Relaxed surfaces of Na2CdO2 (I4/mmm)

Miller indices refer to the conventional cell with roughly a = 3.3 Å, c = 13.4 Å. A slab's termination, or an adsorbate's site, needn't be the most stable one. Unless it was free, the lattice is the bulk crystal's, which may come from another functional.

A (110) slab (6 Cd, 12 Na and 12 O atoms), relaxed in r2SCAN+rVV10:
30
Lattice="4.736 0 0 -2.368 6.6624 0 0 0 26.66" pbc="T T F"
Cd 0 0 7.337
O 0 1.959 7.397
Na 2.368 2.43 7.448
Na 0 4.232 7.448
O 2.368 4.703 7.397
Cd 2.368 0 9.761
O 2.368 1.966 9.774
Na 0 2.364 9.789
Na 2.368 4.298 9.789
O 0 4.696 9.774
Na 2.368 2.385 12.141
Na 0 4.277 12.141
Cd 0 0 12.155
O 0 1.962 12.151
O 2.368 4.701 12.151
Cd 2.368 0 14.505
O 2.368 1.962 14.509
Na 0 2.385 14.519
Na 2.368 4.277 14.519
O 0 4.701 14.509
Cd 0 0 16.899
O 0 1.966 16.886
Na 2.368 2.364 16.871
Na 0 4.298 16.871
O 2.368 4.696 16.886
Na 0 2.43 19.212
Na 2.368 4.232 19.212
Cd 2.368 0 19.323
O 2.368 1.959 19.263
O 0 4.703 19.263

A (211) slab (7 Cd, 14 Na and 14 O atoms), relaxed in r2SCAN+rVV10:
35
Lattice="7.0707 0 0 -2.3792 7.1003 0 0 0 24.7055" pbc="T T F"
Na 1.994 3.413 7.403
Cd -1.187 4.605 7.861
O 3.998 4.149 7.987
O 0.689 5.167 7.952
Na 2.704 5.857 8.647
Na 2.637 0.161 8.92
O 1.421 2.106 9.177
Cd -0.465 1.547 9.289
O 4.777 0.874 9.509
Na 3.503 2.839 9.896
Na 0.843 4.29 10.292
O 2.945 4.984 10.896
Cd 4.808 5.615 10.861
O -0.394 6.246 10.897
Na 1.735 6.933 11.513
Na 1.525 1.306 11.799
O 0.284 3.224 12.288
O 3.614 2.031 12.417
Cd 5.485 2.628 12.353
Na 2.374 3.949 12.907
Na -0.215 5.422 13.193
O 0.954 0.272 13.81
O 1.914 6.109 13.808
Cd 3.782 6.74 13.844
Na 3.056 0.965 14.413
Na 0.395 2.416 14.809
O -0.879 4.381 15.197
Cd 4.363 3.708 15.417
O 2.477 3.149 15.529
Na 1.262 5.094 15.785
Na -1.185 6.498 16.058
O -0.099 1.106 16.718
O 3.209 0.088 16.754
Cd 5.086 0.65 16.845
Na 1.904 1.842 17.302

A (001) slab (2 Cd, 4 Na and 4 O atoms), relaxed in r2SCAN+rVV10:
10
Lattice="3.3489 0 0 0 3.3489 0 0 0 26.2503" pbc="T T F"
Na 0 0 7.442
O 1.674 1.674 7.822
Cd 1.674 1.674 9.79
O 1.674 1.674 11.754
Na 0 0 12.176
Na 1.674 1.674 14.074
O 0 0 14.496
Cd 0 0 16.46
O 0 0 18.428
Na 1.674 1.674 18.808

A (110) slab (9 Cd, 18 Na and 18 O atoms), relaxed in r2SCAN+rVV10 with the first 15 atoms held:
45
Lattice="4.736 0 0 -2.368 6.6624 0 0 0 33.764" pbc="T T F"
Cd 2.368 0 14.514
O 2.368 1.962 14.514
Na 0 2.384 14.514
Na 2.368 4.278 14.514
O 0 4.7 14.514
Cd 0 0 16.882
O 0 1.962 16.882
Na 2.368 2.384 16.882
Na 0 4.278 16.882
O 2.368 4.7 16.882
Cd 2.368 0 19.25
O 2.368 1.962 19.25
Na 0 2.384 19.25
Na 2.368 4.278 19.25
O 0 4.7 19.25
Cd 0 0 7.333
O 0 1.959 7.391
Na 2.368 2.43 7.448
Na 0 4.233 7.448
O 2.368 4.703 7.391
Cd 2.368 0 9.765
O 2.368 1.966 9.776
Na 0 2.365 9.784
Na 2.368 4.297 9.784
O 0 4.696 9.776
O 0 1.962 12.148
Na 2.368 2.384 12.143
Na 0 4.278 12.143
O 2.368 4.701 12.148
Cd 0 0 12.151
Cd 0 0 21.613
O 0 1.962 21.616
Na 2.368 2.384 21.621
Na 0 4.278 21.621
O 2.368 4.701 21.616
Cd 2.368 0 23.999
O 2.368 1.966 23.988
Na 0 2.365 23.98
Na 2.368 4.297 23.98
O 0 4.696 23.988
Na 2.368 2.43 26.316
Na 0 4.233 26.316
Cd 0 0 26.431
O 0 1.959 26.373
O 2.368 4.703 26.373
